Relaxed structures: I41/a HfGeO4(001) on I-42m Zr3GeO8(001)

1 cell of HfGeO4(001) on 1 of Zr3GeO8(001), with [010] along [100]; the film is strained by +3.4% and +3.4% in the plane and −2.6% along its normal. The learned potential PET-MAD placed the film on the substrate, for up to three pairs of terminations. DFT then relaxed up to 6 Å on each side of the interface, with the rest of the substrate held and the rest of the film rigid, and the same atoms of each slab alone.

The interface (11 Ge, 7 Hf, 60 O and 12 Zr atoms), relaxed in r2SCAN+rVV10:
90
Lattice="5.0088 0 0 0 5.0088 0 0 0 51.2" pbc="T T F"
O 1.334 1.342 6.637
O 3.663 3.671 6.636
Ge 2.499 2.505 7.343
Zr 5.003 0.002 7.573
O 3.58 1.425 8.304
O 1.418 3.585 8.305
O 0.961 0.966 9.239
O 4.038 4.044 9.238
Zr 2.501 0.003 10.129
Zr 5.007 2.507 10.129
O 3.478 1.532 11.059
O 1.53 3.48 11.058
O 1.069 1.069 11.821
O 3.94 3.94 11.821
Ge 0 0 12.758
Zr 2.504 2.504 12.758
O 3.94 1.069 13.695
O 1.069 3.94 13.695
O 1.519 1.519 14.42
O 3.49 3.49 14.42
Zr 2.504 0 15.372
Zr 0 2.504 15.372
O 4.023 0.986 16.323
O 0.986 4.023 16.323
O 1.435 1.435 17.049
O 3.573 3.573 17.049
Zr 0 0 17.985
Ge 2.504 2.504 17.985
O 3.573 1.435 18.922
O 1.435 3.573 18.922
O 0.986 0.986 19.647
O 4.023 4.023 19.647
Zr 2.504 0 20.599
Zr 0 2.504 20.599
O 3.486 1.523 21.546
O 1.518 3.491 21.547
O 1.066 1.07 22.279
O 3.937 3.944 22.28
Ge 5.006 0.003 23.21
Zr 2.502 2.507 23.212
O 3.943 1.076 24.14
O 1.06 3.939 24.14
O 1.523 1.522 24.883
O 3.475 3.492 24.886
Zr 5.003 2.502 25.788
Zr 2.493 5.007 25.864
O 4.054 1.002 26.765
O 0.92 4.02 26.763
O 1.515 1.345 27.533
O 3.454 3.684 27.539
Hf 4.99 0.007 28.431
Ge 2.485 2.511 28.464
O 3.813 1.644 29.296
O 1.157 3.379 29.297
O 1.153 0.857 30.131
O 3.819 4.166 30.133
Ge 2.486 0.007 30.982
Hf 4.99 2.512 30.985
O 3.317 1.352 31.831
O 1.653 3.672 31.831
O 0.807 1.358 32.692
O 4.164 3.664 32.693
Ge 4.989 0.008 33.535
Hf 2.486 2.511 33.534
O 3.627 0.813 34.378
O 1.338 4.204 34.379
O 1.336 1.698 35.234
O 3.629 3.319 35.236
Hf 2.485 0.007 36.081
Ge 4.99 2.511 36.081
O 4.18 1.152 36.923
O 0.792 3.87 36.923
O 1.674 1.155 37.783
O 3.297 3.871 37.784
Hf 4.99 0.007 38.626
Ge 2.485 2.512 38.627
O 3.842 1.7 39.471
O 1.123 3.317 39.47
O 1.118 0.835 40.363
O 3.85 4.181 40.361
Ge 2.486 0.004 41.188
Hf 4.989 2.509 41.196
O 3.329 1.378 41.965
O 1.641 3.642 41.966
O 0.884 1.314 42.999
O 4.086 3.706 42.998
Hf 2.484 2.509 43.642
Ge 4.989 0.005 43.903
O 3.713 1.074 44.572
O 1.256 3.946 44.572

The strained slab of I41/a HfGeO4(001) alone (7 Ge, 7 Hf and 28 O atoms), relaxed in r2SCAN+rVV10:
42
Lattice="5.0088 0 0 0 5.0088 0 0 0 30.24" pbc="T T F"
O 1.415 1.239 6.633
O 3.553 3.786 6.632
Ge 2.483 2.513 7.301
Hf 4.988 0.008 7.554
O 3.787 1.607 8.204
O 1.18 3.42 8.204
O 1.106 0.852 9.239
O 3.861 4.173 9.239
Ge 2.483 0.008 10.014
Hf 4.988 2.512 10.01
O 3.323 1.368 10.835
O 1.643 3.656 10.835
O 0.805 1.368 11.746
O 4.161 3.656 11.746
Ge 4.987 0.008 12.57
Hf 2.484 2.512 12.569
O 3.625 0.813 13.413
O 1.336 4.205 13.414
O 1.335 1.699 14.27
O 3.627 3.319 14.271
Hf 2.483 0.007 15.116
Ge 4.988 2.511 15.116
O 4.178 1.153 15.958
O 0.79 3.87 15.959
O 1.672 1.155 16.818
O 3.295 3.871 16.819
Hf 4.988 0.007 17.661
Ge 2.483 2.513 17.662
O 3.841 1.7 18.507
O 1.121 3.318 18.506
O 1.116 0.836 19.398
O 3.849 4.181 19.397
Ge 2.484 0.005 20.223
Hf 4.987 2.51 20.232
O 3.327 1.378 21.001
O 1.639 3.642 21.001
O 0.882 1.314 22.035
O 4.084 3.707 22.033
Hf 2.482 2.509 22.677
Ge 4.987 0.005 22.938
O 3.711 1.074 23.607
O 1.254 3.946 23.608

The interface (11 Ge, 7 Hf, 60 O and 12 Zr atoms), relaxed in r2SCAN+rVV10:
90
Lattice="5.0088 0 0 0 5.0088 0 0 0 51.2" pbc="T T F"
O 1.163 1.177 6.621
O 3.839 3.853 6.622
Zr 2.498 0.009 7.579
Zr 5.004 2.514 7.58
O 3.505 1.508 8.471
O 1.502 3.511 8.47
O 1.074 1.077 9.297
O 3.936 3.934 9.297
Ge 0 0 10.208
Zr 2.503 2.506 10.184
O 3.93 1.078 11.12
O 1.079 3.932 11.12
O 1.519 1.519 11.863
O 3.49 3.49 11.863
Zr 2.504 0 12.815
Zr 0 2.504 12.815
O 4.023 0.986 13.767
O 0.986 4.023 13.767
O 1.435 1.435 14.492
O 3.573 3.573 14.492
Zr 0 0 15.428
Ge 2.504 2.504 15.428
O 3.573 1.435 16.365
O 1.435 3.573 16.365
O 0.986 0.986 17.09
O 4.023 4.023 17.09
Zr 2.504 0 18.042
Zr 0 2.504 18.042
O 3.49 1.519 18.994
O 1.519 3.49 18.994
O 1.069 1.069 19.719
O 3.94 3.94 19.719
Ge 0 0 20.656
Zr 2.504 2.504 20.656
O 3.935 1.062 21.584
O 1.072 3.945 21.585
O 1.518 1.526 22.324
O 3.492 3.48 22.329
Zr 2.509 0.004 23.23
Zr 0.004 2.505 23.309
O 4.022 0.932 24.206
O 1.013 4.061 24.209
O 1.354 1.534 24.978
O 3.688 3.456 24.985
Ge 2.518 2.495 25.918
Zr 0.014 5.001 25.886
O 3.38 1.171 26.758
O 1.659 3.821 26.758
O 0.87 1.17 27.599
O 4.17 3.825 27.601
Hf 2.521 5.001 28.449
Ge 0.017 2.497 28.451
O 3.682 1.659 29.295
O 1.361 3.334 29.296
O 1.366 0.824 30.159
O 3.676 4.169 30.16
Hf 2.522 2.496 31.001
Ge 0.017 5.001 30.999
O 4.196 1.341 31.842
O 0.847 3.653 31.841
O 1.696 1.344 32.711
O 3.347 3.649 32.711
Hf 0.018 2.497 33.549
Ge 2.522 5 33.55
O 3.879 0.804 34.395
O 1.16 4.195 34.394
O 3.878 3.31 35.25
O 1.162 1.689 35.252
Ge 2.523 2.497 36.096
Hf 0.017 5.001 36.096
O 3.333 1.138 36.939
O 1.713 3.856 36.938
O 0.829 1.138 37.8
O 4.215 3.854 37.798
Ge 0.017 2.496 38.642
Hf 2.522 5.001 38.642
O 3.664 1.691 39.486
O 1.375 3.308 39.487
O 1.383 0.827 40.377
O 3.659 4.173 40.379
Hf 2.521 2.499 41.212
Ge 0.018 5.004 41.203
O 4.182 1.366 41.982
O 0.862 3.631 41.981
O 1.619 1.302 43.013
O 3.425 3.694 43.015
Hf 0.016 2.499 43.658
Ge 2.521 5.003 43.918
O 3.797 1.063 44.588
O 1.246 3.935 44.587
